Relaxed crystal structures

NaMg(SO4)F (C2/c), relaxed in r2SCAN:
{"group": "C2/c", "cell": {"a": 6.634, "b": 8.567, "c": 7.042, "beta": 114.13}, "sites": [["Na", "4e", 0, 0.3305, 0.25], ["Mg", "4a", 0, 0, 0], ["S", "4e", 0, 0.677, 0.25], ["O", "8f", 0.0994, 0.2238, 0.638], ["O", "8f", 0.1697, 0.4253, 0.9014], ["F", "4e", 0, 0.0791, 0.25]]}

NaLaMgTeO6 (R3), relaxed in r2SCAN:
{"group": "R3", "cell": {"a": 5.557, "c": 13.475}, "sites": [["Mg", "3a", 0, 0, 0], ["Te", "3a", 0, 0, 0.5005], ["Na", "3a", 0, 0, 0.2538], ["La", "3a", 0, 0, 0.7507], ["O", "9b", 0.1093, 0.3493, 0.0847], ["O", "9b", 0.891, 0.6527, 0.9141]]}

NaLaMgWO6 (R3), relaxed in r2SCAN:
{"group": "R3", "cell": {"a": 5.538, "c": 13.509}, "sites": [["Mg", "3a", 0, 0, 0], ["W", "3a", 0, 0, 0.5006], ["Na", "3a", 0, 0, 0.2572], ["La", "3a", 0, 0, 0.7529], ["O", "9b", 0.1058, 0.35, 0.0825], ["O", "9b", 0.8912, 0.6548, 0.9112]]}

NaLiMgGeO4 (Pc), relaxed in r2SCAN:
{"group": "Pn", "cell": {"a": 6.886, "b": 5.441, "c": 5.133, "beta": 90.03}, "sites": [["Li", "2a", 0.755, 0.3283, 0], ["Na", "2a", 0.5045, 0.8213, -0.0157], ["Mg", "2a", 0.2533, 0.3289, -0.0018], ["Ge", "2a", 0.0062, 0.8149, 0.0053], ["O", "2a", 1.001, 0.7763, 0.3466], ["O", "2a", 0.2982, 0.3265, 0.3759], ["O", "2a", 0.212, 0.6657, 0.88], ["O", "2a", 0.0143, 0.1333, 0.9378]]}

KNaMgGeO4 (Pc), relaxed in r2SCAN:
{"group": "Pn", "cell": {"a": 7.706, "b": 5.488, "c": 5.456, "beta": 89.93}, "sites": [["Na", "2a", 0.755, 0.3097, 0], ["K", "2a", 0.5013, 0.7838, -0.0039], ["Mg", "2a", 0.2516, 0.3067, 0.0091], ["Ge", "2a", 0.0027, 0.798, 0.015], ["O", "2a", 0.9706, 0.7455, 0.3313], ["O", "2a", 0.3175, 0.2973, 0.3544], ["O", "2a", 0.1856, 0.637, 0.9126], ["O", "2a", 0.0368, 0.1137, 0.9731]]}

Na2MgGeO4 (I-4), relaxed in r2SCAN:
{"group": "I-4", "cell": {"a": 5.15, "c": 7.929}, "sites": [["Ge", "2a", 0, 0, 0], ["Mg", "2c", 0, 0.5, 0.25], ["Na", "2b", 0, 0, 0.5], ["Na", "2d", 0, 0.5, 0.75], ["O", "8g", 0.1739, 0.2285, 0.121]]}

Na2MgGeO4 (I-4), relaxed in PBEsol:
{"group": "I-4", "cell": {"a": 5.154, "c": 7.995}, "sites": [["Ge", "2a", 0, 0, 0], ["Mg", "2c", 0, 0.5, 0.25], ["Na", "2b", 0, 0, 0.5], ["Na", "2d", 0, 0.5, 0.75], ["O", "8g", 0.1748, 0.2288, 0.1209]]}

KNaMgGeO4 (I-4), relaxed in PBEsol:
{"group": "I-4", "cell": {"a": 5.483, "c": 7.47}, "sites": [["Ge", "2a", 0, 0, 0], ["Mg", "2c", 0, 0.5, 0.25], ["K", "2b", 0, 0, 0.5], ["Na", "2d", 0, 0.5, 0.75], ["O", "8g", 0.1555, 0.2171, 0.1333]]}

KNaMgTiO4 (I-4), relaxed in PBEsol:
{"group": "I-4", "cell": {"a": 5.499, "c": 7.689}, "sites": [["Ti", "2a", 0, 0, 0], ["Mg", "2c", 0, 0.5, 0.25], ["K", "2b", 0, 0, 0.5], ["Na", "2d", 0, 0.5, 0.75], ["O", "8g", 0.1585, 0.2216, 0.1342]]}

RbNaMgTiO4 (I-4), relaxed in PBEsol:
{"group": "I-4", "cell": {"a": 5.592, "c": 7.772}, "sites": [["Ti", "2a", 0, 0, 0], ["Mg", "2c", 0, 0.5, 0.25], ["Rb", "2b", 0, 0, 0.5], ["Na", "2d", 0, 0.5, 0.75], ["O", "8g", 0.1479, 0.2199, 0.1358]]}

KNaMgTiO4 (I-4), relaxed in r2SCAN:
{"group": "I-4", "cell": {"a": 5.517, "c": 7.647}, "sites": [["Ti", "2a", 0, 0, 0], ["Mg", "2c", 0, 0.5, 0.25], ["K", "2b", 0, 0, 0.5], ["Na", "2d", 0, 0.5, 0.75], ["O", "8g", 0.1575, 0.2214, 0.1353]]}

Na2MgGeO4 (C2221), relaxed in r2SCAN:
{"group": "C222_1", "cell": {"a": 7.746, "b": 7.815, "c": 7.185}, "sites": [["Ge", "4a", 0.1862, 0, 0], ["Mg", "4b", 0, 0.6901, 0.25], ["Na", "4a", 0.7987, 0, 0], ["Na", "4b", 0, 0.3004, 0.25], ["O", "8c", 0.3108, 0.9711, 0.7983], ["O", "8c", 0.5485, 0.3222, 0.0283]]}
